Relaxed structures from a DFT study of SiH2 adsorbed on bare Mo(110)

They can include metastable forms and reference structures, such as a clean host or a free molecule. Learned potentials proposed many of the starting structures, and made any amorphous part.

A slab (H2Mo64Si), relaxed in r2SCAN+rVV10 with the first 32 atoms held:
67
Lattice="10.8912 0 0 -3.6304 10.2683 0 0 0 24" pbc="T T F"
Mo 0.908 1.284 5
Mo 3.63 1.284 5
Mo 6.353 1.284 5
Mo 9.076 1.284 5
Mo 0 3.851 5
Mo 2.723 3.851 5
Mo 5.446 3.851 5
Mo 8.168 3.851 5
Mo -0.908 6.418 5
Mo 1.815 6.418 5
Mo 4.538 6.418 5
Mo 7.261 6.418 5
Mo -1.815 8.985 5
Mo 0.908 8.985 5
Mo 3.63 8.985 5
Mo 6.353 8.985 5
Mo 0 0 7.223
Mo 2.723 0 7.223
Mo 5.446 0 7.223
Mo 8.168 0 7.223
Mo -0.908 2.567 7.223
Mo 1.815 2.567 7.223
Mo 4.538 2.567 7.223
Mo 7.261 2.567 7.223
Mo -1.815 5.134 7.223
Mo 0.908 5.134 7.223
Mo 3.63 5.134 7.223
Mo 6.353 5.134 7.223
Mo -2.723 7.701 7.223
Mo 0 7.701 7.223
Mo 2.723 7.701 7.223
Mo 5.446 7.701 7.223
Mo 0.89 1.261 9.426
Mo 9.059 1.281 9.444
Mo 8.165 3.851 9.447
Mo 4.557 6.446 9.413
Mo 3.625 1.28 9.461
Mo 6.338 1.293 9.46
Mo 0.001 3.846 9.461
Mo 2.724 3.842 9.453
Mo 5.45 3.854 9.455
Mo -0.896 6.408 9.465
Mo 1.816 6.418 9.461
Mo 7.269 6.418 9.456
Mo -1.812 8.978 9.457
Mo 0.908 8.983 9.451
Mo 3.626 8.989 9.455
Mo 6.355 8.987 9.453
Mo 5.435 0.006 11.588
Mo 8.169 0.013 11.578
Mo 1.778 2.511 11.624
Mo 7.241 2.579 11.591
Mo 9.944 2.575 11.593
Mo -1.818 5.143 11.582
Mo 6.363 5.127 11.594
Mo 3.679 5.206 11.568
Mo 0.015 7.678 11.588
Mo 2.707 7.706 11.595
Mo 5.445 7.706 11.568
Mo 8.164 7.707 11.592
Mo -3.617 10.264 11.57
Mo -0.895 10.261 11.591
Mo 4.527 2.569 11.687
Mo 0.947 5.117 11.702
H 0.45 3.385 12.712
Si 2.925 3.815 13.415
H 2.732 3.834 14.894

A slab (H2Mo64Si), relaxed in rev-vdW-DF2 with the first 32 atoms held:
67
Lattice="10.9054 0 0 -3.6351 10.2817 0 0 0 24.0312" pbc="T T F"
Mo 0.909 1.286 5.007
Mo 3.635 1.286 5.007
Mo 6.361 1.286 5.007
Mo 9.088 1.286 5.007
Mo 0 3.856 5.007
Mo 2.727 3.856 5.007
Mo 5.453 3.856 5.007
Mo 8.179 3.856 5.007
Mo -0.909 6.426 5.007
Mo 1.817 6.426 5.007
Mo 4.544 6.426 5.007
Mo 7.27 6.426 5.007
Mo -1.817 8.997 5.007
Mo 0.909 8.997 5.007
Mo 3.635 8.997 5.007
Mo 6.361 8.997 5.007
Mo 0 0 7.232
Mo 2.727 0 7.232
Mo 5.453 0 7.232
Mo 8.179 0 7.232
Mo -0.909 2.57 7.232
Mo 1.817 2.57 7.232
Mo 4.544 2.57 7.232
Mo 7.27 2.57 7.232
Mo -1.817 5.141 7.232
Mo 0.909 5.141 7.232
Mo 3.635 5.141 7.232
Mo 6.361 5.141 7.232
Mo -2.727 7.711 7.232
Mo 0 7.711 7.232
Mo 2.727 7.711 7.232
Mo 5.453 7.711 7.232
Mo 2.711 3.834 9.441
Mo 4.549 6.431 9.432
Mo 6.379 9.021 9.429
Mo 0.913 1.292 9.47
Mo 3.64 1.277 9.47
Mo 6.363 1.288 9.461
Mo 9.083 1.288 9.469
Mo -0.01 3.858 9.47
Mo 5.447 3.86 9.469
Mo 8.168 3.865 9.471
Mo -0.906 6.428 9.461
Mo 1.824 6.422 9.469
Mo 7.274 6.426 9.472
Mo -1.813 8.993 9.47
Mo 0.921 8.99 9.471
Mo 3.634 8.999 9.472
Mo 8.168 0.003 11.605
Mo 4.562 2.546 11.596
Mo 1.808 2.557 11.584
Mo 7.254 2.591 11.604
Mo 9.992 2.567 11.6
Mo 0.88 5.149 11.597
Mo 3.608 5.103 11.626
Mo 9.08 5.15 11.608
Mo -2.72 7.701 11.605
Mo 0.025 7.703 11.604
Mo 5.473 7.742 11.601
Mo -0.911 10.277 11.6
Mo 1.829 10.278 11.608
Mo 7.264 10.272 11.59
Mo 6.369 5.16 11.67
Mo 2.743 7.726 11.667
H 3.544 5.061 13.462
Si 4.566 6.428 13.491
H 4.585 6.462 14.988

A slab (H2Mo64Si), relaxed in vdW-DF2 with the first 32 atoms held:
67
Lattice="11.1831 0 0 -3.7277 10.5435 0 0 0 24.6432" pbc="T T F"
Mo 0.932 1.318 5.134
Mo 3.727 1.318 5.134
Mo 6.523 1.318 5.134
Mo 9.319 1.318 5.134
Mo 0 3.954 5.134
Mo 2.796 3.954 5.134
Mo 5.592 3.954 5.134
Mo 8.387 3.954 5.134
Mo -0.932 6.59 5.134
Mo 1.864 6.59 5.134
Mo 4.66 6.59 5.134
Mo 7.456 6.59 5.134
Mo -1.864 9.226 5.134
Mo 0.932 9.226 5.134
Mo 3.727 9.226 5.134
Mo 6.523 9.226 5.134
Mo 0 0 7.417
Mo 2.796 0 7.417
Mo 5.592 0 7.417
Mo 8.387 0 7.417
Mo -0.932 2.636 7.417
Mo 1.864 2.636 7.417
Mo 4.66 2.636 7.417
Mo 7.456 2.636 7.417
Mo -1.864 5.272 7.417
Mo 0.932 5.272 7.417
Mo 3.727 5.272 7.417
Mo 6.523 5.272 7.417
Mo -2.796 7.907 7.417
Mo 0 7.907 7.417
Mo 2.796 7.907 7.417
Mo 5.592 7.907 7.417
Mo 0.937 1.325 9.714
Mo 3.733 1.309 9.714
Mo 6.526 1.32 9.703
Mo 9.315 1.322 9.713
Mo 2.781 3.934 9.685
Mo -0.009 3.957 9.715
Mo 5.583 3.958 9.714
Mo 8.375 3.965 9.716
Mo -0.929 6.592 9.704
Mo 1.873 6.583 9.715
Mo 4.667 6.59 9.684
Mo 7.459 6.595 9.718
Mo -1.859 9.223 9.714
Mo 0.944 9.218 9.714
Mo 3.73 9.225 9.72
Mo 6.542 9.254 9.671
Mo 8.382 0.002 11.9
Mo 1.852 2.619 11.88
Mo 4.676 2.615 11.888
Mo 10.247 2.631 11.896
Mo 7.437 2.66 11.902
Mo 3.703 5.237 11.938
Mo 0.905 5.279 11.89
Mo 9.311 5.28 11.906
Mo -2.793 7.898 11.896
Mo 0.03 7.899 11.899
Mo 5.603 7.939 11.919
Mo -0.936 10.54 11.896
Mo 1.877 10.539 11.903
Mo 7.447 10.53 11.887
Mo 6.541 5.283 11.977
Mo 2.808 7.934 11.953
H 3.617 5.356 13.81
Si 4.813 6.52 13.838
H 4.845 6.567 15.326

A slab (H2Mo64Si), relaxed in RPBE with the first 32 atoms held:
67
Lattice="10.9969 0 0 -3.6656 10.3679 0 0 0 24.2328" pbc="T T F"
Mo 0.917 1.297 5.049
Mo 3.665 1.297 5.049
Mo 6.415 1.297 5.049
Mo 9.164 1.297 5.049
Mo 0 3.888 5.049
Mo 2.749 3.888 5.049
Mo 5.499 3.888 5.049
Mo 8.247 3.888 5.049
Mo -0.917 6.48 5.049
Mo 1.833 6.48 5.049
Mo 4.582 6.48 5.049
Mo 7.331 6.48 5.049
Mo -1.833 9.072 5.049
Mo 0.917 9.072 5.049
Mo 3.665 9.072 5.049
Mo 6.415 9.072 5.049
Mo 0 0 7.293
Mo 2.749 0 7.293
Mo 5.499 0 7.293
Mo 8.247 0 7.293
Mo -0.917 2.592 7.293
Mo 1.833 2.592 7.293
Mo 4.582 2.592 7.293
Mo 7.331 2.592 7.293
Mo -1.833 5.184 7.293
Mo 0.917 5.184 7.293
Mo 3.665 5.184 7.293
Mo 6.415 5.184 7.293
Mo -2.749 7.776 7.293
Mo 0 7.776 7.293
Mo 2.749 7.776 7.293
Mo 5.499 7.776 7.293
Mo 6.416 1.299 9.544
Mo 2.733 3.865 9.523
Mo -0.914 6.482 9.544
Mo 4.586 6.487 9.513
Mo 6.434 9.098 9.511
Mo 0.921 1.303 9.553
Mo 3.672 1.287 9.553
Mo 9.159 1.3 9.552
Mo -0.011 3.89 9.553
Mo 5.491 3.892 9.552
Mo 8.235 3.899 9.555
Mo 1.839 6.474 9.552
Mo 7.334 6.481 9.556
Mo -1.828 9.069 9.552
Mo 0.931 9.064 9.555
Mo 3.666 9.075 9.556
Mo 8.236 0.002 11.699
Mo 1.823 2.578 11.676
Mo 4.6 2.567 11.691
Mo 7.314 2.615 11.697
Mo 10.076 2.589 11.692
Mo 3.639 5.146 11.726
Mo 0.887 5.194 11.691
Mo 9.155 5.194 11.701
Mo -2.744 7.766 11.699
Mo 0.027 7.767 11.697
Mo 5.519 7.804 11.701
Mo -0.918 10.362 11.692
Mo 1.845 10.363 11.702
Mo 7.324 10.358 11.681
Mo 6.419 5.208 11.767
Mo 2.771 7.788 11.77
H 3.618 5.075 13.567
Si 4.577 6.496 13.593
H 4.596 6.518 15.096

A slab (H2Mo64Si), relaxed in rev-vdW-DF2 with the first 32 atoms held:
67
Lattice="10.9054 0 0 -3.6351 10.2817 0 0 0 24.0312" pbc="T T F"
Mo 0.909 1.286 5.007
Mo 3.635 1.286 5.007
Mo 6.361 1.286 5.007
Mo 9.088 1.286 5.007
Mo 0 3.856 5.007
Mo 2.727 3.856 5.007
Mo 5.453 3.856 5.007
Mo 8.179 3.856 5.007
Mo -0.909 6.426 5.007
Mo 1.817 6.426 5.007
Mo 4.544 6.426 5.007
Mo 7.27 6.426 5.007
Mo -1.817 8.997 5.007
Mo 0.909 8.997 5.007
Mo 3.635 8.997 5.007
Mo 6.361 8.997 5.007
Mo 0 0 7.232
Mo 2.727 0 7.232
Mo 5.453 0 7.232
Mo 8.179 0 7.232
Mo -0.909 2.57 7.232
Mo 1.817 2.57 7.232
Mo 4.544 2.57 7.232
Mo 7.27 2.57 7.232
Mo -1.817 5.141 7.232
Mo 0.909 5.141 7.232
Mo 3.635 5.141 7.232
Mo 6.361 5.141 7.232
Mo -2.727 7.711 7.232
Mo 0 7.711 7.232
Mo 2.727 7.711 7.232
Mo 5.453 7.711 7.232
Mo 0.891 1.264 9.435
Mo 4.562 6.455 9.421
Mo 3.63 1.282 9.473
Mo 6.347 1.295 9.47
Mo 9.071 1.283 9.453
Mo 2.728 3.847 9.465
Mo 0.002 3.851 9.472
Mo 5.457 3.859 9.467
Mo 8.176 3.856 9.458
Mo -0.896 6.416 9.475
Mo 1.818 6.426 9.472
Mo 7.278 6.425 9.468
Mo -1.814 8.99 9.468
Mo 0.91 8.995 9.461
Mo 3.63 9 9.466
Mo 6.363 8.999 9.464
Mo 5.44 0.007 11.603
Mo 8.179 0.013 11.589
Mo 1.782 2.51 11.633
Mo 7.251 2.584 11.607
Mo 9.954 2.576 11.605
Mo -1.819 5.148 11.596
Mo 6.371 5.137 11.607
Mo 3.684 5.217 11.579
Mo 0.017 7.688 11.603
Mo 2.713 7.716 11.608
Mo 5.453 7.717 11.582
Mo 8.175 7.717 11.605
Mo -3.623 10.277 11.583
Mo -0.898 10.274 11.605
Mo 4.544 2.567 11.694
Mo 0.942 5.128 11.712
H 0.455 3.382 12.726
Si 2.942 3.808 13.433
H 2.749 3.827 14.922

A slab (H2Mo64Si), relaxed in vdW-DF2 with the first 32 atoms held:
67
Lattice="11.1831 0 0 -3.7277 10.5435 0 0 0 24.6432" pbc="T T F"
Mo 0.932 1.318 5.134
Mo 3.727 1.318 5.134
Mo 6.523 1.318 5.134
Mo 9.319 1.318 5.134
Mo 0 3.954 5.134
Mo 2.796 3.954 5.134
Mo 5.592 3.954 5.134
Mo 8.387 3.954 5.134
Mo -0.932 6.59 5.134
Mo 1.864 6.59 5.134
Mo 4.66 6.59 5.134
Mo 7.456 6.59 5.134
Mo -1.864 9.226 5.134
Mo 0.932 9.226 5.134
Mo 3.727 9.226 5.134
Mo 6.523 9.226 5.134
Mo 0 0 7.417
Mo 2.796 0 7.417
Mo 5.592 0 7.417
Mo 8.387 0 7.417
Mo -0.932 2.636 7.417
Mo 1.864 2.636 7.417
Mo 4.66 2.636 7.417
Mo 7.456 2.636 7.417
Mo -1.864 5.272 7.417
Mo 0.932 5.272 7.417
Mo 3.727 5.272 7.417
Mo 6.523 5.272 7.417
Mo -2.796 7.907 7.417
Mo 0 7.907 7.417
Mo 2.796 7.907 7.417
Mo 5.592 7.907 7.417
Mo 0.912 1.296 9.678
Mo 3.72 1.314 9.718
Mo 6.506 1.329 9.715
Mo 9.3 1.315 9.697
Mo 0.004 3.946 9.718
Mo 2.799 3.944 9.717
Mo 5.595 3.96 9.713
Mo 8.385 3.953 9.701
Mo -0.917 6.579 9.72
Mo 1.867 6.588 9.719
Mo 4.679 6.621 9.663
Mo 7.464 6.589 9.711
Mo -1.86 9.218 9.713
Mo 0.934 9.223 9.706
Mo 3.723 9.229 9.709
Mo 6.526 9.229 9.708
Mo 5.576 0.011 11.9
Mo 8.388 0.012 11.887
Mo 1.832 2.572 11.946
Mo 7.439 2.649 11.904
Mo 10.204 2.643 11.906
Mo -1.867 5.284 11.889
Mo 6.532 5.268 11.899
Mo 3.777 5.352 11.894
Mo 0.022 7.875 11.9
Mo 2.785 7.908 11.905
Mo 5.591 7.914 11.878
Mo 8.382 7.915 11.902
Mo -3.716 10.54 11.879
Mo -0.924 10.54 11.899
Mo 4.666 2.623 11.998
Mo 0.959 5.264 12.012
H 0.452 3.43 13.017
Si 3.062 3.879 13.762
H 2.856 3.897 15.24

A slab (H2Mo64Si), relaxed in RPBE with the first 32 atoms held:
67
Lattice="10.9969 0 0 -3.6656 10.3679 0 0 0 24.2328" pbc="T T F"
Mo 0.917 1.297 5.049
Mo 3.665 1.297 5.049
Mo 6.415 1.297 5.049
Mo 9.164 1.297 5.049
Mo 0 3.888 5.049
Mo 2.749 3.888 5.049
Mo 5.499 3.888 5.049
Mo 8.247 3.888 5.049
Mo -0.917 6.48 5.049
Mo 1.833 6.48 5.049
Mo 4.582 6.48 5.049
Mo 7.331 6.48 5.049
Mo -1.833 9.072 5.049
Mo 0.917 9.072 5.049
Mo 3.665 9.072 5.049
Mo 6.415 9.072 5.049
Mo 0 0 7.293
Mo 2.749 0 7.293
Mo 5.499 0 7.293
Mo 8.247 0 7.293
Mo -0.917 2.592 7.293
Mo 1.833 2.592 7.293
Mo 4.582 2.592 7.293
Mo 7.331 2.592 7.293
Mo -1.833 5.184 7.293
Mo 0.917 5.184 7.293
Mo 3.665 5.184 7.293
Mo 6.415 5.184 7.293
Mo -2.749 7.776 7.293
Mo 0 7.776 7.293
Mo 2.749 7.776 7.293
Mo 5.499 7.776 7.293
Mo 0.897 1.272 9.516
Mo 9.146 1.294 9.536
Mo 2.751 3.879 9.547
Mo 5.503 3.893 9.549
Mo 8.245 3.888 9.541
Mo 4.602 6.51 9.503
Mo 7.34 6.479 9.55
Mo 0.917 9.07 9.545
Mo 3.661 9.076 9.548
Mo 6.417 9.074 9.547
Mo 3.658 1.293 9.556
Mo 6.398 1.307 9.554
Mo 0.002 3.882 9.555
Mo -0.902 6.469 9.559
Mo 1.835 6.48 9.555
Mo -1.829 9.064 9.55
Mo 5.485 0.008 11.697
Mo 8.247 0.014 11.682
Mo 1.795 2.535 11.736
Mo 7.311 2.606 11.7
Mo 10.042 2.6 11.7
Mo -1.833 5.191 11.69
Mo 6.424 5.179 11.701
Mo 3.715 5.257 11.678
Mo -2.752 7.781 11.697
Mo 0.018 7.751 11.696
Mo 2.736 7.78 11.701
Mo 5.499 7.781 11.673
Mo -3.653 10.363 11.675
Mo -0.906 10.362 11.699
Mo 4.574 2.592 11.797
Mo 0.956 5.165 11.814
H 0.46 3.406 12.825
Si 2.962 3.845 13.54
H 2.786 3.865 15.036
